Relaxed surfaces of PbTb2Se4 (P2/m)

Miller indices refer to the conventional cell with roughly a = 7.1 Å, b = 4.2 Å, c = 7.4 Å, beta = 107.4°. A slab's termination, or an adsorbate's site, needn't be the most stable one. Unless it was free, the lattice is the bulk crystal's, which may come from another functional.

A (001) slab with O added as an adsorbate (1 O, 4 Pb, 16 Se and 8 Tb atoms), relaxed in r2SCAN+rVV10 with the first 23 atoms held:
29
Lattice="7.0777 0 0 0 8.2901 0 0 0 29.4568" pbc="T T F"
Pb 0.015 0 6.837
Se 4.755 0 8.322
Se 1.274 2.019 8.324
Se 1.274 6.271 8.324
Se 4.743 4.145 8.385
Tb 5.945 2.129 9.93
Tb 2.44 4.145 9.912
Tb 5.945 6.161 9.93
Tb 2.361 0 10.035
Se 0.02 0 11.521
Se 0.091 4.145 11.528
Se 3.579 2.088 11.596
Se 3.579 6.202 11.596
Pb 4.816 0 13.499
Pb 4.853 4.145 13.458
Se 2.501 0 15.428
Se 6.09 2.057 15.361
Se 2.571 4.145 15.436
Se 6.09 6.233 15.361
Tb 0.231 4.145 16.922
Tb 0.151 0 17.045
Tb 3.724 2.016 17.027
Tb 3.724 6.274 17.027
O 5.052 -0.001 17.476
Se 1.181 2.146 18.643
Se 1.181 6.145 18.643
Se 4.844 4.145 18.658
Se 4.16 0.001 19.124
Pb 2.487 4.145 20.122

A (001) slab with O added as an adsorbate (1 O, 4 Pb, 16 Se and 8 Tb atoms), relaxed in r2SCAN+rVV10 with the first 23 atoms held:
29
Lattice="7.0777 0 0 0 8.2901 0 0 0 29.4568" pbc="T T F"
Pb 0.015 0 6.837
Se 4.755 0 8.322
Se 1.274 2.019 8.324
Se 1.274 6.271 8.324
Se 4.743 4.145 8.385
Tb 5.945 2.129 9.93
Tb 2.44 4.145 9.912
Tb 5.945 6.161 9.93
Tb 2.361 0 10.035
Se 0.02 0 11.521
Se 0.091 4.145 11.528
Se 3.579 2.088 11.596
Se 3.579 6.202 11.596
Pb 4.816 0 13.499
Pb 4.853 4.145 13.458
Se 2.501 0 15.428
Se 6.09 2.057 15.361
Se 2.571 4.145 15.436
Se 6.09 6.233 15.361
Tb 0.231 4.145 16.922
Tb 0.151 0 17.045
Tb 3.724 2.016 17.027
Tb 3.724 6.274 17.027
O 1.189 2.101 17.581
Se 4.992 4.154 18.598
Se 4.967 8.272 18.582
Se 1.343 6.146 18.657
Se 1.709 2 19.37
Pb 2.826 4.443 20.285

A (001) slab with O added as an adsorbate (1 O, 4 Pb, 16 Se and 8 Tb atoms), relaxed in r2SCAN+rVV10 with the first 23 atoms held:
29
Lattice="7.0777 0 0 0 8.2901 0 0 0 29.4568" pbc="T T F"
Pb 0.015 0 6.837
Se 4.755 0 8.322
Se 1.274 2.019 8.324
Se 1.274 6.271 8.324
Se 4.743 4.145 8.385
Tb 5.945 2.129 9.93
Tb 2.44 4.145 9.912
Tb 5.945 6.161 9.93
Tb 2.361 0 10.035
Se 0.02 0 11.521
Se 0.091 4.145 11.528
Se 3.579 2.088 11.596
Se 3.579 6.202 11.596
Pb 4.816 0 13.499
Pb 4.853 4.145 13.458
Se 2.501 0 15.428
Se 6.09 2.057 15.361
Se 2.571 4.145 15.436
Se 6.09 6.233 15.361
Tb 0.231 4.145 16.922
Tb 0.151 0 17.045
Tb 3.724 2.016 17.027
Tb 3.724 6.274 17.027
O 3.89 4.003 18.288
Se 4.919 0.114 18.582
Se 1.263 2.069 18.62
Se 1.28 6.189 18.703
Se 5.477 4.835 18.95
Pb 2.504 4.075 20.075

A (001) slab (4 Pb, 16 Se and 8 Tb atoms), relaxed in r2SCAN+rVV10 with the first 23 atoms held:
28
Lattice="7.0777 0 0 0 8.2901 0 0 0 29.4568" pbc="T T F"
Pb 0.015 0 6.837
Se 4.755 0 8.322
Se 1.274 2.019 8.324
Se 1.274 6.271 8.324
Se 4.743 4.145 8.385
Tb 5.945 2.129 9.93
Tb 2.44 4.145 9.912
Tb 5.945 6.161 9.93
Tb 2.361 0 10.035
Se 0.02 0 11.521
Se 0.091 4.145 11.528
Se 3.579 2.088 11.596
Se 3.579 6.202 11.596
Pb 4.816 0 13.499
Pb 4.853 4.145 13.458
Se 2.501 0 15.428
Se 6.09 2.057 15.361
Se 2.571 4.145 15.436
Se 6.09 6.233 15.361
Tb 0.231 4.145 16.922
Tb 0.151 0 17.045
Tb 3.724 2.016 17.027
Tb 3.724 6.274 17.027
Se 4.926 0.001 18.572
Se 1.318 2.124 18.632
Se 4.916 4.145 18.634
Se 1.318 6.166 18.632
Pb 2.576 4.145 20.118

A (001) slab with S added as an adsorbate (4 Pb, 1 S, 16 Se and 8 Tb atoms), relaxed in r2SCAN+rVV10 with the first 23 atoms held:
29
Lattice="7.0777 0 0 0 8.2901 0 0 0 29.4568" pbc="T T F"
Pb 0.015 0 6.837
Se 4.755 0 8.322
Se 1.274 2.019 8.324
Se 1.274 6.271 8.324
Se 4.743 4.145 8.385
Tb 5.945 2.129 9.93
Tb 2.44 4.145 9.912
Tb 5.945 6.161 9.93
Tb 2.361 0 10.035
Se 0.02 0 11.521
Se 0.091 4.145 11.528
Se 3.579 2.088 11.596
Se 3.579 6.202 11.596
Pb 4.816 0 13.499
Pb 4.853 4.145 13.458
Se 2.501 0 15.428
Se 6.09 2.057 15.361
Se 2.571 4.145 15.436
Se 6.09 6.233 15.361
Tb 0.231 4.145 16.922
Tb 0.151 0 17.045
Tb 3.724 2.016 17.027
Tb 3.724 6.274 17.027
Se 4.907 0 18.559
Se 1.308 2.13 18.601
Se 4.924 4.146 18.577
Se 1.308 6.16 18.601
Pb 1.158 4.144 20.593
S 5.591 4.134 20.685

A (001) slab with S added as an adsorbate (4 Pb, 1 S, 16 Se and 8 Tb atoms), relaxed in r2SCAN+rVV10 with the first 23 atoms held:
29
Lattice="7.0777 0 0 0 8.2901 0 0 0 29.4568" pbc="T T F"
Pb 0.015 0 6.837
Se 4.755 0 8.322
Se 1.274 2.019 8.324
Se 1.274 6.271 8.324
Se 4.743 4.145 8.385
Tb 5.945 2.129 9.93
Tb 2.44 4.145 9.912
Tb 5.945 6.161 9.93
Tb 2.361 0 10.035
Se 0.02 0 11.521
Se 0.091 4.145 11.528
Se 3.579 2.088 11.596
Se 3.579 6.202 11.596
Pb 4.816 0 13.499
Pb 4.853 4.145 13.458
Se 2.501 0 15.428
Se 6.09 2.057 15.361
Se 2.571 4.145 15.436
Se 6.09 6.233 15.361
Tb 0.231 4.145 16.922
Tb 0.151 0 17.045
Tb 3.724 2.016 17.027
Tb 3.724 6.274 17.027
Se 1.285 2.136 18.587
Se 1.381 6.174 18.58
Se 4.946 8.187 18.569
Se 5.236 5.038 19.133
S 4.911 2.775 19.356
Pb 2.648 4.059 20.209

A (001) slab with S added as an adsorbate (4 Pb, 1 S, 16 Se and 8 Tb atoms), relaxed in r2SCAN+rVV10 with the first 23 atoms held:
29
Lattice="7.0777 0 0 0 8.2901 0 0 0 29.4568" pbc="T T F"
Pb 0.015 0 6.837
Se 4.755 0 8.322
Se 1.274 2.019 8.324
Se 1.274 6.271 8.324
Se 4.743 4.145 8.385
Tb 5.945 2.129 9.93
Tb 2.44 4.145 9.912
Tb 5.945 6.161 9.93
Tb 2.361 0 10.035
Se 0.02 0 11.521
Se 0.091 4.145 11.528
Se 3.579 2.088 11.596
Se 3.579 6.202 11.596
Pb 4.816 0 13.499
Pb 4.853 4.145 13.458
Se 2.501 0 15.428
Se 6.09 2.057 15.361
Se 2.571 4.145 15.436
Se 6.09 6.233 15.361
Tb 0.231 4.145 16.922
Tb 0.151 0 17.045
Tb 3.724 2.016 17.027
Tb 3.724 6.274 17.027
S 5.224 0.331 18.649
Se 1.288 2.192 18.611
Se 4.877 4.128 18.597
Se 0.972 6.091 18.711
Se 3.314 7.655 19.345
Pb 2.564 4.252 20.111

A (001) slab (4 Pb, 16 Se and 8 Tb atoms), relaxed in r2SCAN+rVV10 with the first 23 atoms held:
28
Lattice="7.0777 0 0 0 8.2901 0 0 0 29.4568" pbc="T T F"
Pb 0.015 0 6.837
Se 4.755 0 8.322
Se 1.274 2.019 8.324
Se 1.274 6.271 8.324
Se 4.743 4.145 8.385
Tb 5.945 2.129 9.93
Tb 2.44 4.145 9.912
Tb 5.945 6.161 9.93
Tb 2.361 0 10.035
Se 0.02 0 11.521
Se 0.091 4.145 11.528
Se 3.579 2.088 11.596
Se 3.579 6.202 11.596
Pb 4.816 0 13.499
Pb 4.853 4.145 13.458
Se 2.501 0 15.428
Se 6.09 2.057 15.361
Se 2.571 4.145 15.436
Se 6.09 6.233 15.361
Tb 0.231 4.145 16.922
Tb 0.151 0 17.045
Tb 3.724 2.016 17.027
Tb 3.724 6.274 17.027
Se 4.909 0 18.565
Se 4.968 4.146 18.637
Se 1.314 2.134 18.655
Se 1.314 6.156 18.656
Pb 0.135 4.144 20.289
